Relaxed surfaces of Co2Al2Si (P-3m1)

Miller indices refer to the conventional cell with roughly a = 3.9 Å, c = 4.9 Å. A slab's termination, or an adsorbate's site, needn't be the most stable one. Unless it was free, the lattice is the bulk crystal's, which may come from another functional.

A (0001) slab (6 Al, 6 Co and 3 Si atoms), relaxed in r2SCAN:
15
Lattice="3.8606 0 0 -1.9303 3.3433 0 0 0 27.3232" pbc="T T F"
Al 0 2.229 7.033
Co 1.93 1.114 8.057
Si 0 0 8.72
Co 0 2.229 9.458
Al 1.93 1.114 10.483
Al 0 2.229 11.91
Co 1.93 1.114 12.994
Si 0 0 13.662
Co 0 2.229 14.329
Al 1.93 1.114 15.413
Al 0 2.229 16.841
Co 1.93 1.114 17.865
Si 0 0 18.604
Co 0 2.229 19.266
Al 1.93 1.114 20.291

A (01-11) slab (12 Al, 12 Co and 6 Si atoms), relaxed in r2SCAN:
30
Lattice="3.8606 0 0 -1.9303 5.9377 0 0 0 29.554" pbc="T T F"
Al 1.93 3.335 7.123
Co 0 4.773 7.417
Si 0 0.04 7.852
Co 1.93 1.174 8.398
Al 0 2.675 8.701
Al 0 5.118 9.778
Co 0 0.701 10.109
Si 1.93 1.875 10.611
Co 0 3.071 11.171
Al 1.93 4.582 11.497
Al 0 1.067 12.54
Co 1.93 2.575 12.848
Si 0 3.765 13.401
Co 1.93 4.952 13.932
Al 1.93 0.522 14.259
Al 1.93 2.953 15.295
Co 0 4.46 15.622
Si 1.93 5.648 16.153
Co 1.93 0.9 16.706
Al 0 2.408 17.014
Al 0 4.831 18.057
Co 0 0.404 18.383
Si 1.93 1.6 18.943
Co 0 2.774 19.445
Al 1.93 4.295 19.776
Al 0 0.8 20.853
Co 1.93 2.301 21.156
Si 0 3.435 21.702
Co 1.93 4.64 22.137
Al 1.93 0.14 22.431

A (11-20) slab (12 Al, 12 Co and 6 Si atoms), relaxed in r2SCAN:
30
Lattice="4.9069 0 0 0 6.6867 0 0 0 23.6714" pbc="T T F"
Al 1.776 2.222 6.984
Al 3.131 4.465 6.984
Si 0 0 7.053
Co 4.262 2.223 7.054
Co 0.645 4.464 7.054
Al 3.171 1.108 8.931
Si 0 3.343 8.933
Al 1.736 5.579 8.931
Co 0.698 1.118 8.957
Co 4.209 5.568 8.957
Si 0 0 10.865
Al 1.75 2.23 10.875
Co 4.235 2.229 10.866
Co 0.672 4.458 10.866
Al 3.157 4.457 10.875
Co 0.672 1.114 12.805
Al 3.157 1.114 12.796
Si 0 3.343 12.807
Al 1.75 5.573 12.796
Co 4.235 5.572 12.805
Si 0 0 14.739
Al 1.736 2.236 14.741
Co 4.209 2.225 14.715
Co 0.698 4.462 14.715
Al 3.171 4.451 14.741
Co 0.645 1.12 16.617
Si 0 3.343 16.618
Co 4.262 5.566 16.617
Al 3.131 1.121 16.687
Al 1.776 5.565 16.687

A (10-10) slab (10 Al, 10 Co and 5 Si atoms), relaxed in r2SCAN with the first 12 atoms held:
25
Lattice="3.8606 0 0 0 4.9069 0 0 0 29.6223" pbc="T T F"
Co 0 0.678 11.468
Al 0 3.162 11.468
Al 1.93 1.745 12.582
Co 1.93 4.229 12.582
Si 0 0 13.697
Co 1.93 0.678 14.811
Al 1.93 3.162 14.811
Al 0 1.745 15.926
Co 0 4.229 15.926
Si 1.93 0 17.04
Co 0 0.678 18.154
Al 0 3.162 18.154
Si 0 0.375 7.158
Co 1.93 0.672 8.063
Al 1.93 3.133 8.12
Co 0 4.204 9.208
Al 0 1.749 9.304
Si 1.93 4.857 10.326
Al 1.93 1.741 19.287
Co 1.93 4.233 19.277
Si 0 4.904 20.355
Co 1.93 0.65 21.543
Al 1.93 3.144 21.508
Co 0 4.222 22.465
Al 0 1.74 22.563
